Relaxed structures from a DFT study of gaseous MoF4Cl; name: chlorotetrafluoromolybdenum

They can include metastable forms and fragments. An ion may have rearranged or come apart. Learned potentials proposed many of the starting structures.

The cation of MoF4Cl (1 Cl, 4 F and 1 Mo atoms, charge +1, singlet), relaxed in ωB97X-D3(BJ):
6
pbc="F F F"
Mo -0.004 0.01 -0.014
F -1.321 -0.798 -0.899
F 1.026 -0.489 -1.378
F 1.088 1.412 0.113
F -1.267 1.124 0.566
Cl 0.477 -1.26 1.612

The anion of MoF4Cl (1 Cl, 4 F and 1 Mo atoms, charge -1, triplet), relaxed in ωB97X-D3(BJ):
6
pbc="F F F"
Mo -0.038 -0.05 0
F -0.67 0.402 -1.696
F -0.922 0.569 1.521
F 1.432 -1.183 0.174
F -1.213 -1.619 -0.01
Cl 1.411 1.881 0.01
